Relaxed structures: Cmc21 Bi2SiO5(100) on Cmc21 Ge2ON2(110)

1 cell of Bi2SiO5(100) on 1 of Ge2ON2(110), with [001] along [001]; the film is strained by +0.0% and −3.8% in the plane and +1.4% along its normal. The learned potential PET-MAD placed the film on the substrate, for up to three pairs of terminations. DFT then relaxed up to 6 Å on each side of the interface, with the rest of the substrate held and the rest of the film rigid, and the same atoms of each slab alone.

The interface (12 Bi, 16 Ge, 16 N, 38 O and 6 Si atoms), relaxed in r2SCAN+rVV10:
88
Lattice="5.1091 0 0 0 5.4668 0 0 0 56" pbc="T T F"
N 0.735 2.428 6.692
Ge 2.362 2.766 7.119
O 3.079 4.341 7.129
N 3.353 1.556 7.966
Ge 0.048 1.735 8.197
Ge 2.573 5.447 8.443
N 0.78 0.107 8.7
O 0.376 2.779 9.613
Ge 0.019 4.463 9.95
N 3.333 4.806 9.97
N 0.777 4.809 11.58
Ge 2.571 5.132 11.606
O 3.016 1.32 12.011
N 3.332 4.025 12.85
Ge 0.016 4.192 13.127
Ge 2.571 2.423 13.31
N 0.777 2.591 13.586
O 0.462 5.295 14.425
Ge 0.016 1.484 14.831
N 3.332 1.806 14.857
N 0.777 1.789 16.469
Ge 2.571 2.111 16.495
O 3.016 3.766 16.9
N 3.332 1.004 17.739
Ge 0.016 1.171 18.015
Ge 2.571 4.87 18.199
N 0.777 5.037 18.476
O 0.462 2.275 19.314
Ge 0.016 3.93 19.72
N 3.334 4.263 19.746
N 0.777 4.231 21.359
Ge 2.57 4.566 21.384
O 2.999 0.749 21.804
N 3.33 3.452 22.613
Ge 0.011 3.593 22.894
Ge 2.578 1.856 23.114
N 0.785 2.009 23.384
O 0.432 4.678 24.222
Ge 5.091 0.874 24.572
N 3.347 1.324 24.663
O 0.635 1.037 26.225
Bi 2.64 1.591 26.724
O 3.327 5.152 27.012
Bi 0.019 4.665 27.958
O 0.999 0.84 28.862
O 3.878 4.667 29.637
O 1.904 2.871 30.159
Si 0.86 1.584 30.305
O 4.453 2.215 30.357
Si 3.396 3.453 30.564
O 1.113 0.776 31.676
O 3.369 3.918 32.105
Bi 3.332 0.895 32.956
Bi 0.778 3.906 32.957
O 2.119 2.363 34.278
O 4.673 2.438 34.279
O 2.118 5.098 34.261
O 4.674 5.173 34.26
Bi 0.777 1.171 35.581
Bi 3.331 3.63 35.582
O 3.611 1.454 36.708
O 1.056 3.351 36.703
Si 3.481 0.675 38.108
Si 0.927 4.128 38.104
O 4.602 4.929 38.107
O 2.048 5.341 38.107
O 3.613 1.455 39.507
O 1.056 3.345 39.502
Bi 0.778 1.173 40.631
Bi 3.332 3.629 40.629
O 2.118 2.365 41.934
O 4.674 2.44 41.933
O 2.119 5.096 41.952
O 4.673 5.172 41.952
Bi 3.331 0.897 43.255
Bi 0.777 3.905 43.254
O 0.931 0.94 44.257
O 3.484 3.874 44.257
Si 0.862 1.419 45.797
Si 3.416 3.394 45.798
O 4.508 2.155 46.074
O 1.954 2.659 46.075
O 1.19 0.229 46.829
O 3.746 4.586 46.828
Bi 3.088 0.711 48.343
Bi 0.532 4.101 48.345
O 4.921 0.326 49.244
O 2.367 4.486 49.243

The strained slab of Cmc21 Bi2SiO5(100) alone (12 Bi, 30 O and 6 Si atoms), relaxed in r2SCAN+rVV10:
48
Lattice="5.1091 0 0 0 5.4668 0 0 0 35.84" pbc="T T F"
O 4.334 0.426 6.686
O 1.779 4.394 6.688
Bi 1.226 0.885 7.111
Bi 3.78 3.936 7.113
O 1.012 0.447 9.099
O 3.567 4.377 9.101
O 4.407 2.134 10.209
O 1.852 2.689 10.209
Si 0.781 1.453 10.342
Si 3.335 3.37 10.343
O 0.912 0.744 11.78
O 3.466 4.078 11.782
Bi 3.278 0.905 12.845
Bi 0.725 3.916 12.846
O 2.065 5.108 14.15
O 4.62 5.183 14.148
O 2.065 2.373 14.167
O 4.619 2.448 14.167
Bi 0.723 1.181 15.469
Bi 3.278 3.64 15.471
O 3.557 1.464 16.597
O 1.002 3.361 16.592
Si 3.428 0.685 17.997
Si 0.873 4.138 17.993
O 4.548 4.939 17.995
O 1.994 5.351 17.996
O 3.559 1.465 19.396
O 1.003 3.355 19.391
Bi 0.725 1.183 20.519
Bi 3.278 3.639 20.518
O 2.065 2.375 21.823
O 4.62 2.45 21.822
O 2.065 5.106 21.84
O 4.619 5.182 21.841
Bi 3.278 0.906 23.144
Bi 0.723 3.915 23.143
O 0.877 0.95 24.145
O 3.431 3.884 24.146
Si 0.808 1.429 25.686
Si 3.362 3.404 25.686
O 4.455 2.165 25.963
O 1.9 2.669 25.964
O 1.137 0.239 26.718
O 3.693 4.596 26.717
Bi 3.034 0.721 28.232
Bi 0.478 4.111 28.233
O 4.868 0.336 29.132
O 2.313 4.496 29.132
